Relaxed crystal structures

Pt2TlIn (P-6m2), relaxed in r2SCAN:
{"group": "P-6m2", "cell": {"a": 4.169, "c": 5.585}, "sites": [["Pt", "2g", 0, 0, 0.2446], ["In", "1c", "1/3", "2/3", 0], ["Tl", "1f", "2/3", "1/3", 0.5]]}

Pt2TlIn (Pmmn), relaxed in r2SCAN:
{"group": "Pmmn", "origin": 2, "cell": {"a": 4.129, "b": 5.564, "c": 7.339}, "sites": [["Pt", "4e", 0.25, 0.0012, 0.2397], ["Tl", "2a", 0.25, 0.25, 0.5781], ["In", "2b", 0.25, 0.75, 0.9203]]}

Pt4In3Ga (Pmm2), relaxed in LDA:
{"group": "Pmm2", "cell": {"a": 3.961, "b": 5.508, "c": 6.854}, "sites": [["Pt", "2g", 0, 0.2438, 0.234], ["Pt", "2h", 0.5, 0.2426, 0.7603], ["In", "1a", 0, 0, 0.5746], ["In", "1d", 0.5, 0.5, 0.4172], ["In", "1b", 0, 0.5, 0.9081], ["Ga", "1c", 0.5, 0, 0.0859]]}

Pt4In3Ga (P21/m), relaxed in r2SCAN:
{"group": "P2_1/m", "cell": {"a": 4.011, "b": 5.57, "c": 13.828, "beta": 91.13}, "sites": [["Pt", "4f", 0.2158, 0.0001, 0.1034], ["Pt", "4f", 0.7416, 0.0014, 0.3695], ["In", "2e", 0.2354, 0.25, 0.2778], ["In", "2e", 0.7216, 0.75, 0.1992], ["In", "2e", 0.7522, 0.25, 0.5416], ["Ga", "2e", 0.2895, 0.75, 0.9503]]}
